Relaxed structures: R3m BaTiO3(11-20) on Pmmm KAuO2(010)

3 cells of BaTiO3(11-20) on 4 of KAuO2(010), with [1-102] along [001]; the film is strained by +2.5% and +0.8% in the plane and −0.2% along its normal. The learned potential PET-MAD placed the film on the substrate, for up to three pairs of terminations. DFT then relaxed up to 6 Å on each side of the interface, with the rest of the substrate held and the rest of the film rigid, and the same atoms of each slab alone.

The interface (28 Au, 21 Ba, 28 K, 119 O and 21 Ti atoms), relaxed in r2SCAN+rVV10:
217
Lattice="0 5.8059 0 -12.0998 0 0 0 0 60.48" pbc="T T F"
K -12.095 5.803 7.814
K -6.045 5.803 7.814
O -10.59 1.58 9.333
O -7.553 1.58 9.337
O -4.54 1.58 9.333
O -1.503 1.58 9.337
Au -9.071 2.902 9.323
Au -3.022 2.902 9.323
O -10.589 4.225 9.336
O -7.555 4.225 9.34
O -4.539 4.225 9.336
O -1.505 4.225 9.34
Au -12.096 2.903 9.382
Au -6.046 2.903 9.382
K -9.072 0.001 10.985
K -3.022 0.001 10.985
K -12.097 0.001 11.168
K -6.047 0.001 11.168
O -10.587 1.575 12.868
O -7.563 1.575 12.867
O -4.537 1.575 12.868
O -1.513 1.575 12.867
Au -9.074 2.904 12.872
Au -6.05 2.904 12.868
Au -3.024 2.904 12.872
Au 0 2.904 12.868
O -10.588 4.232 12.867
O -7.563 4.232 12.867
O -4.538 4.232 12.867
O -1.513 4.232 12.867
K -9.075 0 14.618
K -6.05 0 14.618
K -3.025 0 14.618
K 0 0 14.618
O -10.587 1.568 16.377
O -7.562 1.568 16.377
O -4.537 1.568 16.377
O -1.512 1.568 16.377
Au -9.075 2.903 16.377
Au -6.05 2.903 16.377
Au -3.025 2.903 16.377
Au 0 2.903 16.377
O -10.587 4.238 16.377
O -7.562 4.238 16.377
O -4.537 4.238 16.377
O -1.512 4.238 16.377
K -9.075 0 18.137
K -6.05 0 18.137
K -3.025 0 18.137
K 0 0 18.137
O -10.587 1.568 19.897
O -7.562 1.568 19.897
O -4.537 1.568 19.897
O -1.512 1.568 19.897
Au -9.075 2.903 19.897
Au -6.05 2.903 19.897
Au -3.025 2.903 19.897
Au 0 2.903 19.897
O -10.587 4.238 19.897
O -7.562 4.238 19.897
O -4.537 4.238 19.897
O -1.512 4.238 19.897
K -9.075 0 21.657
K -6.05 0 21.657
K -3.025 0 21.657
K 0 0 21.657
O -10.587 1.568 23.416
O -7.562 1.568 23.416
O -4.537 1.568 23.416
O -1.512 1.568 23.416
Au -9.075 2.903 23.416
Au -6.05 2.903 23.416
Au -3.025 2.903 23.416
Au 0 2.903 23.416
O -10.587 4.238 23.416
O -7.562 4.238 23.416
O -4.537 4.238 23.416
O -1.512 4.238 23.416
K -9.075 0 25.176
K -6.05 0 25.176
K -3.025 0 25.176
K 0 0 25.176
O -4.54 1.606 26.81
O -1.515 1.605 26.805
O -10.586 1.608 26.851
O -7.57 1.608 26.852
Au -3.028 2.93 26.924
Au -9.078 2.938 26.96
Au -6.051 2.919 26.955
Au -0.005 2.92 26.952
O -1.51 4.253 27.045
O -10.599 4.257 27.085
O -7.556 4.256 27.088
O -4.547 4.252 27.051
K -3.036 0.123 28.52
K -9.073 0.156 28.499
K -6.027 5.682 29.017
K -0.034 5.69 28.98
O -4.514 1.766 30
O -1.552 1.766 29.979
O -10.581 1.625 30.21
O -7.572 1.633 30.215
Au -3.031 3.002 30.511
Au -6.037 2.846 30.706
Au -0.023 2.833 30.695
Au -9.078 2.833 30.773
O -1.485 4.146 31.103
O -4.566 4.154 31.119
O -10.633 3.912 31.48
O -7.535 3.942 31.464
K -9.13 0.048 31.739
K -2.96 0.303 31.917
O -4.83 1.558 33.42
O -0.916 1.555 33.391
O -8.921 1.721 33.587
Ba -11.009 3.158 34.249
Ba -6.897 3.18 34.208
Ba -2.901 3.126 34.497
O -2.837 0.043 34.652
O -10.895 0.134 34.663
O -6.912 0.156 34.688
Ti -0.891 0.437 34.731
Ti -4.981 0.442 34.755
Ti -8.972 0.48 34.848
O -8.911 4.399 35.872
O -4.902 4.427 35.888
O -0.819 4.419 35.898
O -4.869 1.624 36.108
O -0.869 1.621 36.087
O -8.937 1.575 36.241
O -10.898 3.126 37.407
O -6.855 3.119 37.404
O -2.812 3.127 37.368
Ti -9.048 3.284 37.363
Ti -5.024 3.274 37.37
Ti -0.951 3.277 37.372
Ba -11.005 0.272 37.478
Ba -6.936 0.269 37.488
Ba -2.912 0.264 37.458
O -8.916 4.563 38.745
O -4.878 4.552 38.751
O -0.855 4.553 38.756
O -8.917 1.645 38.904
O -4.881 1.633 38.872
O -0.855 1.632 38.87
O -10.88 0.218 40.24
O -6.847 0.218 40.24
O -2.813 0.218 40.24
Ti -9.037 0.372 40.239
Ti -5.004 0.372 40.239
Ti -0.971 0.372 40.239
Ba -10.991 3.198 40.239
Ba -6.957 3.198 40.239
Ba -2.924 3.198 40.239
O -8.917 1.642 41.626
O -4.883 1.642 41.626
O -0.85 1.642 41.626
O -8.917 4.545 41.674
O -4.884 4.545 41.674
O -0.851 4.545 41.674
Ba -10.991 0.295 43.06
Ba -6.957 0.295 43.06
Ba -2.924 0.295 43.06
O -10.88 3.121 43.06
O -6.847 3.121 43.06
O -2.813 3.121 43.06
Ti -9.037 3.275 43.059
Ti -5.004 3.275 43.059
Ti -0.971 3.275 43.059
O -8.917 4.545 44.446
O -4.883 4.545 44.446
O -0.85 4.545 44.446
O -8.917 1.642 44.495
O -4.884 1.642 44.495
O -0.851 1.642 44.495
O -10.88 0.218 45.881
O -6.847 0.218 45.881
O -2.813 0.218 45.881
Ti -9.037 0.372 45.88
Ti -5.004 0.372 45.88
Ti -0.971 0.372 45.88
Ba -10.991 3.198 45.88
Ba -6.957 3.198 45.88
Ba -2.924 3.198 45.88
O -8.917 1.642 47.267
O -4.883 1.642 47.267
O -0.85 1.642 47.267
O -8.917 4.545 47.315
O -4.884 4.545 47.315
O -0.851 4.545 47.315
Ba -10.987 0.285 48.669
Ba -6.954 0.285 48.669
Ba -2.921 0.285 48.669
O -10.892 3.136 48.721
O -6.858 3.136 48.721
O -2.825 3.136 48.721
Ti -9.033 3.29 48.724
Ti -4.999 3.29 48.724
Ti -0.966 3.29 48.724
O -8.926 1.642 50.015
O -4.893 1.642 50.015
O -0.86 1.642 50.015
O -8.912 4.456 50.173
O -4.879 4.456 50.173
O -0.846 4.456 50.173
Ti -8.984 0.531 51.441
Ti -4.951 0.531 51.441
Ti -0.918 0.531 51.441
O -10.909 0.134 51.512
O -6.876 0.134 51.512
O -2.842 0.134 51.512
Ba -10.974 3.192 51.617
Ba -6.941 3.192 51.617
Ba -2.907 3.192 51.617
O -8.92 1.755 52.663
O -4.887 1.755 52.663
O -0.854 1.755 52.663

The strained slab of R3m BaTiO3(11-20) alone (21 Ba, 63 O and 21 Ti atoms), relaxed in r2SCAN+rVV10:
105
Lattice="0 5.8059 0 -12.0998 0 0 0 0 33.6" pbc="T T F"
O -8.932 1.752 7.211
O -4.898 1.752 7.211
O -0.866 1.751 7.211
Ba -10.963 3.162 8.264
Ba -6.93 3.162 8.264
Ba -2.896 3.163 8.264
O -10.932 0.128 8.364
O -6.899 0.128 8.364
O -2.866 0.127 8.365
Ti -8.956 0.515 8.419
Ti -4.922 0.515 8.419
Ti -0.889 0.514 8.42
O -8.921 4.429 9.679
O -4.887 4.429 9.68
O -0.853 4.429 9.678
O -8.922 1.615 9.854
O -4.889 1.615 9.854
O -0.856 1.615 9.854
O -10.896 3.11 11.135
O -6.863 3.111 11.135
O -2.829 3.111 11.135
Ti -9.024 3.278 11.136
Ti -4.991 3.277 11.136
Ti -0.957 3.277 11.136
Ba -10.978 0.269 11.188
Ba -6.945 0.268 11.187
Ba -2.911 0.268 11.187
O -8.915 4.546 12.512
O -4.882 4.546 12.512
O -0.849 4.547 12.512
O -8.915 1.627 12.618
O -4.881 1.627 12.618
O -0.848 1.628 12.618
O -10.877 0.212 13.983
O -6.844 0.212 13.983
O -2.811 0.212 13.983
Ti -9.035 0.366 13.982
Ti -5.002 0.366 13.982
Ti -0.968 0.366 13.982
Ba -10.988 3.192 13.982
Ba -6.955 3.192 13.982
Ba -2.922 3.192 13.982
O -8.914 1.636 15.369
O -4.881 1.636 15.369
O -0.848 1.636 15.369
O -8.915 4.538 15.417
O -4.881 4.538 15.417
O -0.848 4.538 15.417
Ba -10.988 0.289 16.803
Ba -6.955 0.289 16.803
Ba -2.922 0.289 16.803
O -10.877 3.115 16.804
O -6.844 3.115 16.804
O -2.811 3.115 16.804
Ti -9.035 3.269 16.803
Ti -5.002 3.269 16.803
Ti -0.968 3.269 16.803
O -8.915 1.636 18.238
O -4.881 1.636 18.238
O -0.848 1.636 18.238
O -8.914 4.539 18.189
O -4.881 4.539 18.189
O -0.848 4.539 18.189
O -10.877 0.212 19.624
O -6.844 0.212 19.624
O -2.811 0.212 19.624
Ti -9.035 0.366 19.623
Ti -5.002 0.366 19.623
Ti -0.968 0.366 19.623
Ba -10.988 3.192 19.623
Ba -6.955 3.192 19.623
Ba -2.922 3.192 19.623
O -8.914 1.636 21.01
O -4.881 1.636 21.01
O -0.848 1.636 21.01
O -8.915 4.538 21.058
O -4.881 4.538 21.058
O -0.848 4.538 21.058
Ba -10.985 0.279 22.412
Ba -6.952 0.279 22.412
Ba -2.918 0.279 22.412
O -10.889 3.13 22.464
O -6.856 3.13 22.464
O -2.822 3.13 22.464
Ti -9.03 3.284 22.467
Ti -4.997 3.284 22.467
Ti -0.963 3.284 22.467
O -8.924 1.636 23.758
O -4.891 1.636 23.758
O -0.857 1.636 23.758
O -8.91 4.45 23.916
O -4.877 4.45 23.916
O -0.844 4.45 23.916
Ti -8.982 0.525 25.184
Ti -4.949 0.525 25.184
Ti -0.915 0.525 25.184
O -10.906 0.128 25.255
O -6.873 0.128 25.255
O -2.84 0.128 25.255
Ba -10.971 3.186 25.36
Ba -6.938 3.186 25.36
Ba -2.905 3.186 25.36
O -8.918 1.749 26.406
O -4.885 1.749 26.406
O -0.851 1.749 26.406
